Relaxed structures: Fm-3m NbN(100) on Cmce BaSiN2(010)

9 cells of NbN(100) on 2 of BaSiN2(010), with [02-1] along [10-1]; the film is strained by +1.6% and −4.4% in the plane and +0.8% along its normal. The learned potential PET-MAD placed the film on the substrate, for up to three pairs of terminations. DFT then relaxed up to 6 Å on each side of the interface, with the rest of the substrate held and the rest of the film rigid, and the same atoms of each slab alone.

The interface (32 Ba, 118 N, 54 Nb and 32 Si atoms), relaxed in r2SCAN+rVV10:
236
Lattice="5.5994 7.5741 0 -5.5994 7.5741 0 0 0 50.4" pbc="T T F"
Ba 0.004 3.434 7.657
Ba -2.795 7.945 7.663
Ba 2.805 7.945 7.663
Ba 0.004 11.008 7.657
N 0 0.67 8.371
N 0 8.244 8.371
N -2.798 10.707 8.373
N 2.801 10.707 8.373
N -4.199 5.685 8.459
N -1.398 5.689 8.456
N 1.4 5.685 8.459
N 4.201 5.688 8.456
Si -2.797 4.818 8.938
Si 2.802 4.818 8.938
Si 0.002 6.558 8.937
Si 0.002 14.132 8.937
Si 0.003 1.087 10.098
Si 0.003 8.661 10.098
Si -2.796 10.29 10.1
Si 2.803 10.29 10.1
N -1.398 1.9 10.662
N 1.403 1.901 10.661
N -2.797 4.391 10.67
N 2.803 4.391 10.67
N 0.002 6.987 10.668
N -1.398 9.474 10.662
N 1.403 9.476 10.661
N 0.002 14.561 10.668
Ba 0.001 4.317 11.393
Ba -2.796 7.06 11.39
Ba 2.804 7.06 11.39
Ba 0.001 11.891 11.393
Ba 0 0.492 13.34
Ba 0 8.066 13.34
Ba -2.8 10.869 13.34
Ba 2.8 10.869 13.34
N 0 3.176 14.055
N -4.2 5.681 14.105
N -1.4 5.681 14.105
N 1.4 5.681 14.105
N 4.2 5.681 14.105
N -2.8 8.185 14.055
N 2.8 8.185 14.055
N 0 10.75 14.055
Si 0 4.85 14.65
Si -2.8 6.511 14.65
Si 2.8 6.511 14.65
Si 0 12.424 14.65
Si 0 2.724 15.771
Si -2.8 8.637 15.771
Si 2.8 8.637 15.771
Si 0 10.298 15.771
N -1.4 1.893 16.316
N 1.4 1.893 16.316
N -1.4 9.468 16.316
N 1.4 9.468 16.316
N 0 4.398 16.365
N -2.8 6.963 16.365
N 2.8 6.963 16.365
N 0 11.972 16.365
Ba -2.8 4.279 17.081
Ba 2.8 4.279 17.081
Ba 0 7.082 17.081
Ba 0 14.656 17.081
Ba 0 3.295 19.025
Ba -2.8 8.066 19.025
Ba 2.8 8.066 19.025
Ba 0 10.869 19.025
N 0 0.611 19.741
N 0 8.185 19.741
N -2.8 10.75 19.741
N 2.8 10.75 19.741
N -4.2 5.681 19.79
N -1.4 5.681 19.79
N 1.4 5.681 19.79
N 4.2 5.681 19.79
Si -2.8 4.85 20.335
Si 2.8 4.85 20.335
Si 0 6.511 20.335
Si 0 14.085 20.335
Si 0 1.063 21.456
Si 0 8.637 21.456
Si -2.8 10.298 21.456
Si 2.8 10.298 21.456
N -1.4 1.893 22.001
N 1.4 1.893 22.001
N -1.4 9.468 22.001
N 1.4 9.468 22.001
N -2.8 4.398 22.05
N 2.8 4.398 22.05
N 0 6.963 22.05
N 0 14.537 22.05
Ba 0 4.279 22.766
Ba -2.8 7.082 22.766
Ba 2.8 7.082 22.766
Ba 0 11.853 22.766
Ba -0.005 0.53 24.713
Ba -0.008 8.1 24.707
Ba -2.8 10.841 24.713
Ba 2.802 10.841 24.71
N 0.013 3.206 25.397
N -1.407 5.69 25.435
N 1.4 5.689 25.428
N -2.806 8.172 25.434
N 2.768 8.173 25.415
N 4.197 5.683 25.454
N 0.002 10.763 25.456
N 1.395 13.252 25.461
Si -0.001 4.872 25.98
Si -2.804 6.505 26.006
Si 2.792 6.507 25.995
Si -0.005 12.433 26.015
Si 0 2.767 27.141
Si -2.804 8.606 27.18
Si 2.79 8.609 27.159
Si -0.008 10.327 27.2
N -1.405 1.904 27.546
N 1.391 1.898 27.612
N -1.405 9.461 27.64
N -0.001 4.442 27.693
N -2.808 6.928 27.733
N 2.796 6.935 27.718
N 1.401 9.472 27.665
N -0.01 12.008 27.746
Ba -2.811 4.202 28.32
Ba -0.002 14.74 28.31
Ba 2.78 4.224 28.353
Ba 0.009 7.145 28.363
N 0.947 3.478 31.131
N -0.974 6.004 31.149
N 1.429 7.68 31.132
N 3.961 9.379 31.094
N -0.369 10.209 31.13
N 2.181 11.881 31.129
N 3.389 5.144 31.164
N -2.901 8.543 31.171
N 0.236 14.423 31.16
Nb 1.782 9.759 31.437
Nb 0.518 1.401 31.479
Nb -1.193 3.856 31.491
Nb 1.179 5.586 31.537
Nb -3.137 6.451 31.477
Nb 3.582 7.297 31.469
Nb -0.769 8.153 31.542
Nb -2.514 10.584 31.539
Nb -0.011 12.288 31.463
Nb 3.475 5.136 33.441
Nb 1.685 7.643 33.436
Nb 4.105 9.334 33.422
Nb 2.148 11.891 33.402
Nb 0.459 14.375 33.415
Nb 0.92 3.459 33.458
Nb -0.826 5.975 33.457
Nb -2.71 8.48 33.474
Nb -0.274 10.189 33.452
N 0.697 1.335 33.601
N -1.272 3.889 33.611
N -2.984 6.37 33.636
N 3.867 7.217 33.606
N -0.508 8.07 33.647
N 1.909 9.771 33.57
N -2.487 10.612 33.64
N 0.011 12.303 33.628
N 1.328 5.545 33.671
N 0.895 3.477 35.697
N 3.389 5.166 35.694
N -0.96 5.999 35.699
N 1.543 7.687 35.685
N -2.822 8.524 35.707
N 4.019 9.368 35.677
N -0.34 10.216 35.695
N 2.138 11.894 35.677
N 0.293 14.414 35.681
Nb 0.569 1.376 35.917
Nb -1.311 3.907 35.924
Nb 1.19 5.593 35.931
Nb -3.159 6.423 35.923
Nb 3.693 7.274 35.915
Nb -0.661 8.113 35.914
Nb 1.817 9.804 35.915
Nb -2.55 10.647 35.925
Nb -0.061 12.329 35.932
Nb -1.193 1.66 37.992
Nb 1.295 3.343 37.992
N -0.883 3.763 37.993
Nb -3.06 4.185 37.992
N 1.606 5.446 37.993
Nb -0.571 5.868 37.992
N -2.749 6.288 37.993
Nb -4.926 6.709 37.992
N 4.094 7.129 37.993
Nb 1.917 7.551 37.992
N -0.261 7.971 37.993
Nb -2.438 8.392 37.992
N -4.616 8.812 37.993
N 2.228 9.654 37.993
Nb 0.051 10.076 37.992
N -2.127 10.495 37.993
N 0.362 12.178 37.993
Nb -1.816 12.6 37.992
N -1.189 1.659 40.162
N 1.3 3.342 40.162
N -3.055 4.183 40.162
N -0.567 5.867 40.162
N -4.922 6.708 40.162
N 1.922 7.55 40.162
N -2.433 8.391 40.162
N 0.056 10.074 40.162
N -1.811 12.599 40.162
Nb -0.878 3.764 40.366
Nb 1.611 5.447 40.366
Nb -2.744 6.288 40.366
Nb 4.099 7.13 40.366
Nb -0.256 7.971 40.366
Nb -4.611 8.813 40.366
Nb 2.233 9.655 40.366
Nb -2.122 10.496 40.366
Nb 0.366 12.179 40.366
Nb -1.18 1.659 42.294
Nb 1.309 3.342 42.294
Nb -3.047 4.184 42.294
Nb -0.558 5.867 42.294
Nb -4.913 6.709 42.294
Nb 1.931 7.55 42.294
Nb -2.424 8.392 42.294
Nb 0.064 10.075 42.294
Nb -1.802 12.6 42.294
N -0.869 3.763 42.582
N 1.62 5.446 42.582
N -2.735 6.288 42.582
N 4.109 7.129 42.582
N -0.246 7.971 42.582
N -4.602 8.812 42.582
N 2.242 9.654 42.582
N -2.113 10.496 42.582
N 0.376 12.179 42.582

The strained slab of Fm-3m NbN(100) alone (54 N and 54 Nb atoms), relaxed in r2SCAN+rVV10:
108
Lattice="5.5994 7.5741 0 -5.5994 7.5741 0 0 0 25.6" pbc="T T F"
N 0.709 3.512 7.076
N 3.191 5.198 7.065
N -1.159 6.037 7.074
N 1.324 7.725 7.069
N -3.029 8.564 7.061
N 3.821 9.404 7.063
N -0.532 10.247 7.08
N 1.949 11.931 7.08
N 0.082 14.453 7.074
Nb 0.379 1.409 7.434
Nb -1.483 3.935 7.437
Nb 1.008 5.622 7.435
Nb -3.347 6.458 7.436
Nb 3.483 7.305 7.434
Nb -0.876 8.146 7.434
Nb 1.641 9.828 7.437
Nb -2.726 10.665 7.436
Nb -0.26 12.359 7.437
Nb 0.854 3.469 9.383
Nb 3.362 5.146 9.378
Nb -0.997 5.99 9.384
Nb 1.473 7.672 9.382
Nb -2.88 8.515 9.377
Nb 3.969 9.357 9.38
Nb -0.384 10.197 9.385
Nb 2.112 11.878 9.384
Nb 0.238 14.405 9.383
N 0.542 1.36 9.564
N -1.317 3.885 9.57
N 1.18 5.564 9.566
N -3.183 6.407 9.564
N 3.652 7.251 9.563
N -0.706 8.095 9.566
N 1.789 9.772 9.568
N -2.567 10.617 9.567
N -0.065 12.297 9.569
N 0.749 3.499 11.629
N 3.241 5.182 11.627
N -1.115 6.023 11.63
N 1.37 7.708 11.628
N -2.984 8.55 11.625
N 3.861 9.39 11.627
N -0.495 10.231 11.632
N 1.994 11.916 11.63
N 0.128 14.439 11.63
Nb 0.413 1.404 11.855
Nb -1.453 3.929 11.854
Nb 1.04 5.612 11.852
Nb -3.316 6.455 11.852
Nb 3.523 7.296 11.852
Nb -0.833 8.137 11.854
Nb 1.661 9.82 11.853
Nb -2.698 10.662 11.853
Nb -0.208 12.344 11.855
N 0.818 1.262 13.927
Nb 1.129 3.367 13.927
N -1.049 3.787 13.927
Nb 3.618 5.05 13.927
N 1.44 5.47 13.927
Nb -0.737 5.892 13.927
N -2.916 6.312 13.927
N 3.928 7.153 13.927
Nb 1.751 7.575 13.927
N -0.427 7.995 13.927
Nb -2.604 8.416 13.927
Nb 4.24 9.258 13.927
N 2.062 9.678 13.927
Nb -0.115 10.1 13.927
N -2.293 10.52 13.927
Nb 2.373 11.783 13.927
N 0.195 12.203 13.927
Nb 0.507 14.307 13.927
N 1.134 3.366 16.096
N 3.623 5.049 16.096
N -0.733 5.891 16.096
N 1.756 7.574 16.096
N -2.599 8.415 16.096
N 4.245 9.257 16.096
N -0.111 10.098 16.096
N 2.378 11.782 16.096
N 0.512 14.306 16.096
Nb 0.822 1.263 16.301
Nb -1.044 3.788 16.301
Nb 1.445 5.471 16.301
Nb -2.911 6.312 16.301
Nb 3.933 7.154 16.301
Nb -0.422 7.996 16.301
Nb 2.067 9.679 16.301
Nb -2.288 10.52 16.301
Nb 0.2 12.203 16.301
Nb 1.143 3.367 18.228
Nb 3.631 5.05 18.228
Nb -0.724 5.891 18.228
Nb 1.765 7.574 18.228
Nb -2.59 8.416 18.228
Nb 4.253 9.258 18.228
Nb -0.102 10.099 18.228
Nb 2.387 11.782 18.228
Nb 0.52 14.307 18.228
N 0.832 1.262 18.517
N -1.035 3.787 18.517
N 1.454 5.47 18.517
N -2.901 6.312 18.517
N 3.943 7.153 18.517
N -0.412 7.995 18.517
N 2.076 9.678 18.517
N -2.279 10.52 18.517
N 0.21 12.203 18.517
